Relaxed structures from a DFT study of an O vacancy near the interface of Al2O3 on cation-terminated In0.5Ga0.5As(001)

They can include metastable forms and reference structures, such as a clean host or a free molecule. Learned potentials proposed many of the starting structures, and made any amorphous part.

A periodic cell (Al58As48Ga28H2In28O97, charge -1, net moment 1 μB), relaxed in r2SCAN:
261
Lattice="11.849 0 0 0 11.7451 0 0.4268 0.5867 31.418" pbc="T T T"
In 0.481 0.139 0.054
Ga 8.491 3.669 0.182
In 6.507 5.598 0.154
O 7.924 10.584 0.165
Ga 2.689 3.389 0.307
In 11.379 6.554 0.343
In 6.188 0.085 0.445
Ga 2.938 9.161 0.907
Ga 8.991 9.244 0.936
As 4.264 4.901 1.625
As 7.553 1.891 1.737
As 1.674 1.71 1.845
As 10.146 4.767 1.781
As 7.452 7.576 1.841
As 1.495 7.515 1.88
As 10.541 10.827 1.895
As 4.436 10.683 2.009
In 5.805 3.332 3.103
In 11.862 3.263 3.115
Ga 8.983 0.43 3.224
Ga 2.999 6.142 3.298
Ga 8.856 6.207 3.318
Ga 2.999 0.403 3.403
In 5.994 9.074 3.374
In 0.053 9.183 3.351
As 10.279 1.895 4.733
As 1.601 4.678 4.717
As 7.472 4.692 4.707
As 7.623 10.644 4.709
As 4.399 1.865 4.785
As 4.299 7.673 4.783
As 10.268 7.68 4.76
As 1.677 10.606 4.822
In 6.008 0.343 6.176
In 11.866 0.373 6.168
Ga 2.98 3.275 6.211
Ga 8.881 3.299 6.185
In 5.946 6.197 6.187
In 11.891 6.197 6.171
Ga 8.934 9.168 6.197
Ga 3.008 9.147 6.271
As 1.63 1.803 7.68
As 7.576 1.805 7.69
As 4.355 4.736 7.677
As 10.279 4.742 7.657
As 1.628 7.66 7.688
As 7.556 7.686 7.655
As 4.401 10.63 7.681
As 10.297 10.628 7.666
Ga 3.014 0.338 9.117
Ga 8.945 0.334 9.131
In 5.971 3.282 9.128
In 11.874 3.272 9.126
Ga 3.006 6.198 9.121
Ga 8.934 6.221 9.099
In 5.971 9.14 9.139
In 11.875 9.142 9.122
As 4.379 1.803 10.595
As 10.312 1.783 10.619
As 1.629 4.757 10.59
As 7.59 4.759 10.589
As 4.388 7.632 10.6
As 10.306 7.647 10.605
As 1.635 10.61 10.579
As 7.59 10.595 10.602
In 6.025 0.365 12.04
Ga 3.003 3.288 12.009
Ga 8.962 3.294 12.032
Ga 2.98 9.098 11.984
Ga 8.937 9.102 12.048
In 11.911 0.312 12.091
In 6.02 6.21 12.093
In 11.91 6.203 12.101
As 4.376 10.56 13.37
As 1.638 1.872 13.502
As 7.613 1.867 13.511
As 4.396 4.708 13.501
As 10.294 10.54 13.522
As 10.342 4.694 13.572
As 7.639 7.641 13.601
As 1.649 7.698 13.569
Ga 3.057 0.323 14.752
Ga 8.982 0.356 14.903
Ga 3.042 6.175 14.934
In 5.974 9.198 14.897
In 5.953 3.247 15.014
In 11.919 3.264 15.117
Ga 9.005 6.116 15.078
In 11.793 9.043 15.074
As 1.598 10.749 16.216
As 4.502 1.503 16.33
As 7.465 10.807 16.315
As 4.493 7.616 16.377
As 10.366 1.629 16.521
As 7.638 4.58 16.538
As 1.779 4.745 16.486
As 10.381 7.479 16.692
Ga 2.903 9.108 17.4
Ga 8.773 9.16 17.498
Ga 3.08 2.94 17.616
In 6.416 6.498 17.77
In 0.42 0.51 18.036
Ga 8.88 2.872 18.019
O 1.55 8.037 18.147
In 6.107 0.432 18.269
In 0.509 6.226 18.28
O 7.395 8.204 18.385
O 1.639 2.142 18.574
O 7.88 1.526 18.945
O 4.36 3.358 18.931
H 9.633 3.767 19.042
O 2.828 10.064 19.092
O 8.765 10.213 19.131
O 3.392 6.052 19.502
O 4.37 0.728 19.599
Al 1.38 9.013 19.586
O 0.772 4.649 19.737
O 5.747 10.272 19.678
Al 4.607 4.87 19.766
O 6.089 5.872 19.763
Al 7.244 9.335 19.752
O 11.523 9.371 19.802
O 11.673 11.799 19.982
Al 1.183 2.978 20.054
Al 10.218 10.682 20.131
Al 4.073 10.811 20.139
O 11.851 6.997 20.453
Al 4.418 2.277 20.56
Al 8.054 1.505 20.762
O 11.501 2.531 20.803
O 6.321 2.238 20.914
O 2.305 8.35 20.947
Al 3.14 6.843 20.989
O 2.633 2.935 21.072
O 9.612 0.527 21.171
Al 0.524 5.541 21.214
O 7.242 8.246 21.185
Al 6.234 6.753 21.324
Al 11.053 8.381 21.304
O 4.783 4.051 21.354
O 9.644 9.585 21.414
O 8.608 3.127 21.515
Al 11.444 0.89 21.669
O 3.249 10.631 21.807
Al 10.343 3.318 21.927
Al 6.756 3.716 21.919
O 7.381 11.956 21.94
O 2.175 5.674 21.979
O 4.595 6.954 21.972
O 4.359 1.235 22.158
O 11.034 4.931 22.199
O 6.951 5.472 22.316
O 1.291 0.91 22.377
Al 3.115 4.089 22.408
O 9.956 7.431 22.431
Al 8.549 8.594 22.477
O 0.374 9.112 22.481
Al 2.196 9.266 22.479
Al 6.034 1.13 22.625
Al 2.935 12.129 22.777
Al 8.984 11.543 22.862
O 10.864 11.489 23.141
O 11.049 2.294 23.208
O 6.553 2.731 23.387
Al 10.348 6.068 23.429
O 1.655 3.73 23.577
O 2.909 8.083 23.625
O 4.203 4.743 23.682
O 8.58 9.986 23.683
Al 1.119 2.041 23.783
Al 3.85 6.552 23.803
O 7.684 7.7 23.799
Al 11.831 10.214 23.831
O 8.8 1.232 24.033
Al 7.267 6.031 23.996
O 9.001 5.174 24.068
O 1.811 10.295 24.098
O 2.863 1.258 24.334
O 6.183 0.485 24.385
O 11.797 6.337 24.427
Al 7.281 1.837 24.719
Al 1.22 5.078 24.707
O 5.361 6.809 24.683
Al 10.386 1.581 24.851
Al 2.429 8.937 25.11
Al 8.238 8.9 25.094
O 12.162 1.379 25.191
Al 5.11 4.586 25.2
O 6.869 4.777 25.158
O 2.659 5.921 25.231
O 11.046 9.458 25.208
O 6.411 9.49 25.373
Al 8.694 4.154 25.479
O 9.516 7.486 25.554
O 10.301 3.267 25.714
Al 11.451 7.694 25.733
Al 6.151 11.166 25.813
Al 3.782 1.369 25.852
O 4.735 2.936 25.896
Al 5.445 8.117 25.902
O 7.799 2.672 26.176
O 1.284 8.252 26.231
O 3.77 8.683 26.204
O 9.822 12.134 26.232
O 1.07 4.233 26.263
O 4.653 11.71 26.514
O 8.638 9.63 26.699
Al 10.349 10.389 26.687
Al 0.827 0.913 26.781
O 4.57 5.29 26.844
Al 2.645 5.04 26.991
O 12.174 11.032 26.982
O 2.476 1.365 27.076
Al 11.488 3.539 27.078
O 8.788 4.972 27.059
O 11.188 6.481 27.078
Al 9.426 6.589 27.07
O 6.619 7.402 27.068
O 7.051 11.999 27.134
Al 8.624 1.057 27.433
Al 2.659 7.992 27.6
Al 4.851 3.573 27.669
O 11.62 1.913 27.793
Al 7.841 3.742 27.896
O 1.944 6.36 27.982
O 3.137 3.707 28.118
Al 5.657 6.259 28.127
Al 7.658 8.766 28.05
O 10.879 9.314 28.169
O 6.315 4.482 28.331
Al 5.502 11.981 28.346
O 4.986 1.994 28.394
O 4.217 7.463 28.386
O 6.065 9.636 28.427
O 8.807 2.492 28.495
Al 12.138 6.084 28.503
O 8.887 7.385 28.476
Al 0.475 10.225 28.526
Al 3.172 1.816 28.716
O 11.811 4.349 28.674
O 2.064 9.405 28.681
O 9.416 11.896 28.836
O 3.81 11.783 29.107
Al 10.846 1.152 29.25
Al 5.213 8.478 29.45
Al 10.021 8.398 29.482
O 8.471 9.446 29.509
O 11.99 11.541 29.639
O 6.203 7.022 29.75
O 11.452 7.099 29.712
Al 3.061 10.411 29.796
Al 8.185 11.104 29.844
O 6.635 11.978 29.79
O 1.922 2.057 29.908
Al 0.721 3.386 30.039
O 11.269 2.252 30.56
O 4.203 9.297 30.611
H 4.212 3.398 30.761
O 1.501 4.605 31.034
O 10.431 8.763 31.207
O 2.212 10.79 31.278

A periodic cell (Al58As48Ga28H2In28O97, charge +2), relaxed in r2SCAN:
261
Lattice="11.849 0 0 0 11.7451 0 0.4268 0.5867 31.418" pbc="T T T"
O 7.893 10.592 0.144
Ga 2.633 3.354 0.229
In 6.376 5.709 0.196
In 11.417 6.582 0.28
In 6.133 0.057 0.39
Ga 8.269 3.845 0.7
Ga 2.93 9.171 0.877
Ga 8.986 9.261 0.872
As 4.228 4.852 1.632
As 1.674 1.696 1.83
As 7.506 1.809 1.792
As 10.227 4.818 1.818
As 7.466 7.587 1.843
As 1.497 7.516 1.871
As 10.537 10.831 1.868
As 4.421 10.686 2.01
In 11.88 3.222 3.136
In 5.777 3.334 3.153
Ga 9.01 0.39 3.259
Ga 2.992 6.151 3.299
Ga 8.853 6.228 3.348
In 11.889 9.189 3.328
Ga 2.987 0.402 3.402
In 5.976 9.079 3.363
As 10.282 1.883 4.743
As 1.617 4.665 4.71
As 7.478 4.69 4.717
As 7.626 10.614 4.706
As 4.394 1.841 4.799
As 4.3 7.668 4.773
As 10.284 7.68 4.762
As 1.675 10.59 4.811
In 6.013 0.329 6.194
In 11.869 0.362 6.184
Ga 2.983 3.274 6.234
Ga 8.881 3.293 6.209
In 5.938 6.204 6.203
In 11.893 6.184 6.179
Ga 8.932 9.158 6.218
Ga 3 9.147 6.283
As 1.65 1.777 7.677
As 7.594 1.778 7.689
As 4.373 4.721 7.677
As 10.296 4.723 7.656
As 1.645 7.634 7.679
As 7.571 7.663 7.655
As 4.415 10.607 7.676
As 10.313 10.606 7.663
Ga 3.024 0.323 9.143
In 5.979 3.264 9.144
In 11.882 3.252 9.14
Ga 3.015 6.186 9.143
Ga 8.945 6.206 9.122
In 11.88 9.122 9.136
Ga 8.958 0.316 9.156
In 5.976 9.126 9.157
As 4.403 1.776 10.594
As 10.338 1.754 10.618
As 1.65 4.726 10.582
As 7.612 4.728 10.583
As 4.412 7.606 10.6
As 10.33 7.617 10.605
As 1.655 10.575 10.57
As 7.612 10.562 10.599
Ga 3.02 3.268 12.029
Ga 2.994 9.074 12.006
In 6.041 0.341 12.061
In 11.927 0.283 12.11
Ga 8.982 3.274 12.05
In 6.037 6.182 12.111
In 11.926 6.174 12.122
Ga 8.954 9.078 12.072
As 4.399 10.529 13.367
As 1.66 1.844 13.494
As 7.637 1.839 13.504
As 4.418 4.679 13.501
As 10.321 10.507 13.523
As 10.364 4.663 13.572
As 7.662 7.608 13.597
As 1.67 7.666 13.564
Ga 3.082 0.302 14.765
Ga 9.003 0.333 14.917
In 5.989 9.17 14.913
In 5.976 3.224 15.031
Ga 3.063 6.15 14.953
In 11.932 3.231 15.138
Ga 9.028 6.093 15.1
In 11.811 9.014 15.097
As 1.616 10.73 16.205
As 4.523 1.483 16.328
As 7.471 10.795 16.3
As 4.508 7.592 16.38
As 10.386 1.594 16.522
As 7.66 4.559 16.535
As 1.79 4.72 16.477
As 10.397 7.459 16.698
Ga 2.919 9.092 17.409
Ga 8.782 9.151 17.502
Ga 3.089 2.916 17.625
In 6.436 6.477 17.78
Ga 8.898 2.839 18.029
In 0.446 0.476 18.054
O 1.546 8.034 18.126
In 6.109 0.414 18.304
In 0.547 6.209 18.302
O 7.396 8.2 18.368
O 1.639 2.13 18.561
O 7.886 1.503 18.934
O 4.365 3.353 18.916
H 9.658 3.749 19.025
O 2.824 10.056 19.079
O 8.761 10.211 19.114
O 3.377 6.045 19.486
O 4.353 0.724 19.579
Al 1.368 9.001 19.578
O 0.775 4.633 19.728
Al 7.243 9.331 19.745
O 5.75 10.283 19.651
Al 4.594 4.864 19.76
O 6.077 5.868 19.753
O 11.507 9.358 19.775
O 11.677 11.784 19.981
Al 1.18 2.961 20.05
Al 10.212 10.678 20.126
Al 4.063 10.809 20.136
O 11.862 6.989 20.434
Al 4.415 2.268 20.558
Al 8.052 1.493 20.761
O 11.492 2.519 20.782
O 6.316 2.222 20.891
O 2.303 8.345 20.933
Al 3.137 6.839 20.978
O 2.634 2.928 21.06
O 9.609 0.515 21.159
Al 0.528 5.531 21.207
O 7.231 8.242 21.168
O 4.782 4.04 21.341
Al 6.229 6.747 21.319
Al 11.043 8.372 21.287
O 9.634 9.577 21.4
O 8.602 3.118 21.493
Al 11.435 0.888 21.671
O 3.242 10.624 21.793
Al 10.335 3.313 21.907
Al 6.745 3.705 21.896
O 7.374 11.944 21.931
O 2.175 5.67 21.969
O 4.59 6.949 21.962
O 4.353 1.219 22.144
O 11.035 4.923 22.179
O 6.953 5.459 22.294
O 1.285 0.905 22.368
Al 3.11 4.081 22.402
O 9.945 7.42 22.408
Al 8.538 8.586 22.464
O 0.365 9.111 22.46
Al 2.188 9.26 22.467
Al 6.026 1.116 22.617
Al 2.927 12.119 22.772
Al 8.973 11.533 22.856
O 10.851 11.489 23.144
O 11.04 2.286 23.187
O 6.545 2.723 23.366
Al 10.353 6.061 23.403
O 1.645 3.729 23.564
O 2.898 8.079 23.616
O 4.193 4.74 23.668
O 8.569 9.975 23.671
Al 1.116 2.04 23.771
Al 3.835 6.546 23.783
O 7.659 7.691 23.781
Al 11.824 10.209 23.815
O 8.786 1.227 24.024
O 9.01 5.163 24.045
Al 7.3 6.007 23.965
O 1.804 10.293 24.084
O 2.858 1.26 24.324
O 6.169 0.484 24.383
O 11.791 6.339 24.41
Al 7.269 1.839 24.702
Al 1.21 5.075 24.693
O 5.33 6.78 24.698
Al 10.379 1.569 24.826
O 6.875 4.775 25.143
Al 2.42 8.936 25.099
Al 8.221 8.894 25.079
O 12.153 1.389 25.179
Al 5.105 4.63 25.188
O 2.65 5.912 25.227
O 11.037 9.456 25.195
O 6.397 9.485 25.372
Al 8.696 4.149 25.457
O 9.492 7.488 25.535
O 10.287 3.256 25.697
Al 11.44 7.696 25.708
Al 3.776 1.388 25.836
Al 6.141 11.165 25.807
O 4.723 2.961 25.892
Al 5.429 8.107 25.888
O 7.787 2.665 26.173
O 1.274 8.253 26.224
O 3.759 8.683 26.205
O 9.813 12.139 26.226
O 1.051 4.241 26.257
O 4.648 11.731 26.52
O 8.626 9.63 26.69
Al 10.337 10.392 26.662
Al 0.82 0.92 26.763
O 4.558 5.303 26.853
Al 2.631 5.047 26.973
O 8.782 4.967 27.041
Al 9.403 6.59 27.046
O 12.163 11.041 26.967
O 2.466 1.378 27.067
Al 11.468 3.54 27.053
O 11.167 6.493 27.056
O 6.595 7.409 27.081
O 7.038 11.999 27.138
Al 8.609 1.072 27.412
Al 2.645 7.994 27.586
Al 4.836 3.588 27.655
O 11.622 1.924 27.792
Al 7.814 3.73 27.844
O 1.933 6.362 27.977
Al 7.65 8.77 28.031
O 3.118 3.719 28.119
Al 5.634 6.256 28.117
O 10.867 9.324 28.161
O 6.309 4.489 28.332
Al 5.475 12.009 28.314
O 4.971 2.018 28.401
O 4.2 7.466 28.4
O 6.069 9.644 28.44
O 8.788 2.506 28.499
Al 12.122 6.089 28.462
O 8.872 7.381 28.464
Al 0.463 10.234 28.504
Al 3.154 1.84 28.697
O 11.776 4.36 28.659
O 2.048 9.409 28.68
O 9.392 11.905 28.827
O 3.79 11.806 29.109
Al 10.814 1.167 29.225
Al 5.198 8.492 29.435
Al 10.008 8.399 29.45
O 8.463 9.44 29.513
O 11.972 11.555 29.625
O 11.434 7.09 29.69
O 6.176 7.022 29.776
Al 3.046 10.423 29.774
Al 8.157 11.104 29.805
O 6.607 11.988 29.773
O 1.929 2.099 29.931
Al 0.681 3.401 30.006
O 11.247 2.26 30.551
O 4.195 9.315 30.609
H 4.229 3.456 30.734
O 1.445 4.613 31.043
O 10.43 8.756 31.191
O 2.198 10.799 31.271
In 0.9 0.742 31.412

A periodic cell (Al58As48Ga28H2In28O97, charge +1, net moment 1 μB), relaxed in r2SCAN:
261
Lattice="11.849 0 0 0 11.7451 0 0.4268 0.5867 31.418" pbc="T T T"
In 0.524 0.066 0.077
In 6.452 5.658 0.134
O 7.915 10.547 0.123
Ga 2.681 3.35 0.278
In 11.484 6.562 0.257
Ga 9.415 2.816 0.448
In 6.153 11.73 0.428
Ga 2.951 9.116 0.867
Ga 9.013 9.228 0.874
As 4.297 4.807 1.593
As 7.616 1.749 1.701
As 10.319 4.704 1.715
As 1.706 1.665 1.824
As 7.523 7.516 1.81
As 1.543 7.46 1.861
As 10.565 10.77 1.887
As 4.444 10.609 2.014
In 5.894 3.325 3.089
In 0.11 3.187 3.204
Ga 9.04 0.31 3.282
Ga 3.054 6.086 3.28
Ga 8.861 6.088 3.279
In 0.091 9.12 3.341
Ga 3.027 0.345 3.4
In 6.02 8.989 3.358
As 4.479 1.798 4.724
As 10.32 1.82 4.739
As 1.683 4.637 4.725
As 7.527 4.621 4.713
As 10.312 7.568 4.694
As 7.646 10.548 4.7
As 4.336 7.601 4.767
As 1.709 10.548 4.804
In 6.045 0.271 6.181
In 11.913 0.3 6.194
Ga 3.065 3.205 6.199
Ga 8.935 3.22 6.21
In 0.084 6.137 6.179
In 5.984 6.139 6.196
Ga 8.98 9.063 6.172
Ga 3.042 9.088 6.262
As 10.323 4.679 7.649
As 7.596 7.623 7.641
As 10.329 10.54 7.638
As 1.689 1.75 7.654
As 7.609 1.738 7.679
As 4.404 4.671 7.669
As 1.665 7.607 7.673
As 4.434 10.564 7.664
Ga 3.052 0.279 9.116
Ga 8.981 0.259 9.121
In 6.011 3.217 9.141
In 11.927 3.21 9.125
Ga 3.042 6.14 9.115
Ga 8.974 6.16 9.101
In 6.008 9.084 9.138
In 11.91 9.08 9.129
As 4.408 1.746 10.587
As 10.347 1.72 10.592
As 1.662 4.71 10.578
As 7.623 4.708 10.577
As 4.42 7.578 10.583
As 10.335 7.59 10.596
As 7.618 10.543 10.591
As 1.665 10.562 10.564
In 6.053 0.312 12.045
Ga 3.031 3.239 12.007
Ga 8.995 3.238 12.021
Ga 3.009 9.05 11.977
Ga 8.963 9.05 12.045
In 11.94 0.261 12.09
In 6.049 6.158 12.091
In 11.94 6.151 12.104
As 4.397 10.513 13.363
As 1.658 1.831 13.491
As 7.636 1.825 13.498
As 4.418 4.664 13.491
As 10.315 10.496 13.508
As 10.363 4.644 13.559
As 7.656 7.601 13.591
As 1.67 7.661 13.555
Ga 3.077 0.283 14.745
Ga 9 0.313 14.895
Ga 3.064 6.139 14.923
In 5.991 9.156 14.902
In 5.975 3.208 15.012
In 11.932 3.217 15.115
Ga 9.022 6.073 15.066
In 11.813 9.008 15.07
As 1.609 10.723 16.208
As 4.508 1.476 16.325
As 7.472 10.784 16.305
As 4.498 7.583 16.377
As 10.373 1.587 16.516
As 7.653 4.551 16.529
As 1.788 4.716 16.464
As 10.384 7.451 16.678
Ga 2.906 9.081 17.402
Ga 8.778 9.14 17.494
Ga 3.082 2.918 17.607
In 6.431 6.47 17.763
In 0.434 0.483 18.038
Ga 8.886 2.837 18.012
O 1.539 8.019 18.136
In 0.513 6.203 18.247
In 6.1 0.411 18.269
O 7.393 8.188 18.375
O 1.631 2.135 18.564
O 7.865 1.512 18.947
O 4.35 3.351 18.925
H 9.645 3.73 19.03
O 2.81 10.047 19.085
O 8.755 10.201 19.127
O 3.381 6.051 19.496
O 4.355 0.722 19.598
Al 1.355 8.988 19.578
O 0.76 4.656 19.722
Al 7.229 9.327 19.733
O 5.733 10.268 19.658
Al 4.593 4.867 19.754
O 6.078 5.867 19.758
O 11.502 9.375 19.791
Al 1.169 2.983 20.037
O 11.654 11.805 19.984
Al 10.201 10.687 20.123
Al 4.053 10.805 20.127
O 11.854 7.018 20.458
Al 4.396 2.274 20.552
Al 8.035 1.508 20.763
O 11.489 2.539 20.792
O 6.3 2.234 20.919
O 2.293 8.351 20.945
Al 3.131 6.847 20.98
O 2.614 2.94 21.063
O 9.597 0.538 21.181
Al 0.518 5.552 21.199
O 7.229 8.251 21.176
O 4.77 4.054 21.348
Al 6.223 6.755 21.313
Al 11.037 8.396 21.301
O 9.636 9.613 21.429
O 8.586 3.135 21.511
Al 11.425 0.905 21.659
O 3.232 10.639 21.8
Al 10.325 3.329 21.906
Al 6.729 3.723 21.908
O 2.167 5.68 21.978
O 4.585 6.96 21.971
O 7.36 11.964 21.951
O 4.33 1.25 22.165
O 11.024 4.94 22.179
O 6.938 5.476 22.312
O 1.265 0.913 22.386
Al 3.104 4.09 22.396
O 9.931 7.445 22.42
Al 8.526 8.609 22.47
O 0.355 9.139 22.481
Al 2.18 9.276 22.465
Al 6.008 1.144 22.618
Al 2.912 12.132 22.78
Al 8.959 11.553 22.86
O 11.031 2.314 23.2
O 10.833 11.531 23.19
O 6.527 2.748 23.389
Al 10.344 6.077 23.397
O 1.643 3.739 23.575
O 2.896 8.096 23.619
O 4.186 4.749 23.675
O 8.558 9.998 23.685
Al 1.099 2.055 23.782
Al 3.838 6.561 23.773
O 7.646 7.715 23.797
Al 11.82 10.245 23.827
O 8.761 1.248 24.043
Al 7.275 6.033 23.98
O 8.998 5.197 24.062
O 1.802 10.32 24.091
O 2.835 1.267 24.342
O 6.135 0.507 24.4
O 11.789 6.36 24.4
Al 7.243 1.852 24.72
Al 1.211 5.097 24.684
O 5.327 6.792 24.704
Al 10.37 1.57 24.811
Al 8.211 8.921 25.085
Al 2.419 8.961 25.091
O 12.14 1.423 25.212
Al 5.095 4.624 25.191
O 6.868 4.778 25.155
O 2.65 5.928 25.233
O 11.049 9.497 25.224
O 6.385 9.51 25.383
Al 8.683 4.161 25.454
O 9.498 7.521 25.527
O 10.269 3.269 25.692
Al 11.44 7.723 25.688
Al 6.102 11.184 25.817
Al 3.742 1.399 25.855
O 4.704 2.965 25.911
Al 5.42 8.128 25.89
O 7.782 2.663 26.212
O 1.273 8.273 26.213
O 3.754 8.726 26.2
O 9.805 12.152 26.232
O 1.042 4.268 26.256
O 4.613 11.744 26.548
O 8.626 9.643 26.703
Al 10.337 10.41 26.694
Al 0.781 0.972 26.809
O 4.555 5.303 26.862
Al 11.447 3.583 27.037
O 8.797 4.969 27.045
Al 2.627 5.073 26.973
O 11.169 6.512 27.029
Al 9.407 6.601 27.023
O 2.436 1.412 27.095
O 6.604 7.41 27.057
O 12.13 11.102 27.056
O 7.003 12.025 27.14
Al 8.58 1.07 27.386
Al 2.624 8.038 27.577
Al 4.823 3.597 27.672
O 11.578 1.989 27.839
Al 7.843 3.729 27.859
O 1.935 6.395 27.97
Al 7.654 8.755 28.028
O 3.097 3.745 28.145
Al 5.641 6.262 28.099
O 10.856 9.368 28.215
O 6.324 4.477 28.321
Al 5.446 12.035 28.334
O 4.937 2.034 28.428
Al 12.124 6.131 28.432
O 8.886 7.375 28.449
O 4.193 7.496 28.361
O 6.08 9.646 28.424
O 8.87 2.513 28.509
O 11.776 4.407 28.647
Al 0.403 10.332 28.614
Al 3.111 1.869 28.732
O 1.998 9.458 28.688
O 9.326 11.908 28.817
O 3.755 11.836 29.142
Al 10.648 1.296 29.227
Al 5.208 8.489 29.408
Al 10.009 8.385 29.465
O 8.449 9.403 29.523
O 6.175 7.021 29.725
O 11.436 7.09 29.677
O 11.826 11.693 29.719
Al 3.059 10.409 29.765
Al 8.12 11.063 29.796
O 6.583 11.972 29.785
O 1.77 2.07 29.893
Al 0.709 3.486 29.981
O 10.99 2.554 30.597
O 4.21 9.308 30.581
H 4.142 3.323 30.693
O 1.496 4.629 31.038
O 10.473 8.744 31.186
O 2.181 10.727 31.251
